Relaxed structures: P4/mmm MnPt(110) on Ibam Na3AgO2(001)

4 cells of MnPt(110) on 1 of Na3AgO2(001), with [1-11] along [100]; the film is strained by +4.5% and −4.6% in the plane and +0.0% along its normal. The learned potential PET-MAD placed the film on the substrate, for up to three pairs of terminations. DFT then relaxed up to 6 Å on each side of the interface, with the rest of the substrate held and the rest of the film rigid, and the same atoms of each slab alone.

The interface (16 Ag, 24 Mn, 48 Na, 32 O and 24 Pt atoms), relaxed in r2SCAN+rVV10:
144
Lattice="5.3975 0 0 0 10.7751 0 0 0 48" pbc="T T F"
Na 2.694 5.378 6.533
Na 4.886 2.129 6.671
Na 0.509 8.637 6.67
Ag 5.396 5.383 7.7
O 1.44 6.82 7.748
Ag 2.698 10.773 7.661
O 1.22 1.415 7.833
O 3.953 3.946 7.75
O 4.177 9.36 7.835
Na 2.716 2.579 9.089
Na 2.684 8.188 9.085
Na 0.001 -0.001 9.171
Na 0.059 2.81 9.272
Na 2.7 5.384 9.278
Na 5.339 7.962 9.273
O 4.175 1.472 10.642
O 1.221 9.299 10.64
Ag 2.699 10.772 10.627
O 1.499 3.943 10.659
Ag 0 5.388 10.663
O 3.898 6.83 10.66
Na 0 0 12.101
Na 2.699 2.587 12.101
Na 0 2.801 12.101
Na 2.699 5.388 12.101
Na 0 7.974 12.101
Na 2.699 8.189 12.101
Ag 2.699 0 13.559
O 1.212 1.462 13.559
O 3.911 3.925 13.559
Ag 0 5.388 13.559
O 1.487 6.85 13.559
O 4.186 9.313 13.559
Na 0 0 15.017
Na 2.699 2.587 15.017
Na 0 2.801 15.017
Na 2.699 5.388 15.017
Na 0 7.974 15.017
Na 2.699 8.189 15.017
Ag 2.699 0 16.475
O 4.186 1.462 16.475
O 1.487 3.925 16.475
Ag 0 5.388 16.475
O 3.911 6.85 16.475
O 1.212 9.313 16.475
Na 0 0 17.933
Na 2.699 2.587 17.933
Na 0 2.801 17.933
Na 2.699 5.388 17.933
Na 0 7.974 17.933
Na 2.699 8.189 17.933
Ag 2.699 0 19.391
O 1.212 1.462 19.391
O 3.911 3.925 19.391
Ag 0 5.388 19.391
O 1.487 6.85 19.391
O 4.186 9.313 19.391
Na 0 0 20.849
Na 2.699 2.587 20.849
Na 0 2.801 20.849
Na 2.699 5.388 20.849
Na 0 7.974 20.849
Na 2.699 8.189 20.849
Ag 2.699 0 22.307
O 4.186 1.462 22.307
O 1.487 3.925 22.307
Ag 0 5.388 22.307
O 3.911 6.85 22.307
O 1.212 9.313 22.307
Na 0 0 23.765
Na 2.699 2.587 23.765
Na 0 2.801 23.765
Na 2.699 5.388 23.765
Na 0 7.974 23.765
Na 2.699 8.189 23.765
O 1.201 1.491 25.143
O 4.194 9.284 25.143
Ag 2.697 0 25.177
O 3.905 3.96 25.361
Ag -0.001 5.387 25.384
O 1.491 6.816 25.362
Na 5.395 0.003 26.417
Na 2.68 2.421 26.508
Na 2.716 8.358 26.517
Na 5.333 7.999 26.844
Na 0.06 2.775 26.86
Na 2.694 5.388 26.975
O 4.036 1.23 27.742
O 1.346 9.542 27.741
O 3.915 6.872 28.545
O 1.463 3.909 28.552
Ag 5.386 5.389 28.572
Na 3.44 2.929 28.941
Na 1.925 7.834 28.937
Na 5.382 10.765 28.966
Ag 2.685 10.774 29.132
Mn 1.32 3.969 30.536
Mn 4.057 6.813 30.532
Pt 1.345 1.35 31.259
Mn 4.048 1.361 31.255
Pt 4.079 4.13 31.283
Pt 1.295 6.647 31.285
Mn 1.328 9.413 31.255
Pt 4.03 9.426 31.261
Mn 2.664 2.741 33.124
Mn 2.71 8.035 33.124
Pt 2.687 0.001 33.226
Mn 5.386 0.001 33.19
Pt 5.39 2.691 33.175
Pt 2.687 5.388 33.188
Mn 5.385 5.388 33.151
Pt 5.383 8.086 33.177
Pt 1.339 1.356 35.182
Mn 4.038 1.362 35.163
Pt 4.043 4.038 35.176
Mn 1.344 4.051 35.157
Pt 1.331 6.737 35.176
Mn 4.031 6.724 35.157
Mn 1.336 9.414 35.163
Pt 4.035 9.42 35.182
Pt 2.687 0 37.165
Mn 5.386 0 37.165
Mn 2.687 2.694 37.165
Pt 5.386 2.694 37.165
Pt 2.687 5.388 37.165
Mn 5.386 5.388 37.165
Mn 2.687 8.082 37.165
Pt 5.386 8.082 37.165
Pt 1.338 1.347 39.164
Mn 4.037 1.347 39.164
Mn 1.338 4.041 39.164
Pt 4.037 4.041 39.164
Pt 1.338 6.735 39.164
Mn 4.037 6.735 39.164
Mn 1.338 9.429 39.164
Pt 4.037 9.429 39.164
Pt 2.687 0 41.163
Mn 5.386 0 41.163
Mn 2.687 2.694 41.163
Pt 5.386 2.694 41.163
Pt 2.687 5.388 41.163
Mn 5.386 5.388 41.163
Mn 2.687 8.082 41.163
Pt 5.386 8.082 41.163

The strained slab of P4/mmm MnPt(110) alone (24 Mn and 24 Pt atoms), relaxed in r2SCAN+rVV10:
48
Lattice="5.3975 0 0 0 10.7751 0 0 0 23.04" pbc="T T F"
Mn 4.027 1.33 6.457
Mn 1.328 4.024 6.457
Mn 4.027 6.718 6.457
Mn 1.328 9.412 6.457
Pt 1.328 1.33 6.611
Pt 4.027 4.024 6.611
Pt 1.328 6.718 6.611
Pt 4.027 9.411 6.611
Mn 2.678 2.677 8.507
Pt 5.376 2.677 8.54
Pt 2.678 5.371 8.54
Mn 5.376 5.371 8.507
Mn 2.678 8.065 8.507
Pt 5.376 8.065 8.54
Pt 2.678 10.758 8.54
Mn 5.376 10.759 8.507
Pt 1.328 1.33 10.525
Mn 4.027 1.33 10.525
Mn 1.328 4.024 10.525
Pt 4.027 4.024 10.525
Pt 1.328 6.718 10.525
Mn 4.027 6.718 10.525
Mn 1.328 9.412 10.525
Pt 4.027 9.412 10.525
Mn 2.677 2.677 12.519
Pt 5.376 2.677 12.519
Pt 2.677 5.371 12.519
Mn 5.376 5.371 12.519
Mn 2.677 8.065 12.519
Pt 5.376 8.065 12.519
Pt 2.677 10.759 12.519
Mn 5.376 10.759 12.519
Pt 1.328 1.331 14.518
Mn 4.027 1.331 14.518
Mn 1.328 4.024 14.518
Pt 4.027 4.024 14.518
Pt 1.328 6.718 14.518
Mn 4.027 6.718 14.518
Mn 1.328 9.412 14.518
Pt 4.027 9.412 14.518
Mn 2.677 2.677 16.517
Pt 5.376 2.677 16.517
Pt 2.677 5.371 16.517
Mn 5.376 5.371 16.517
Mn 2.677 8.065 16.517
Pt 5.376 8.065 16.517
Pt 2.677 10.759 16.517
Mn 5.376 10.759 16.517
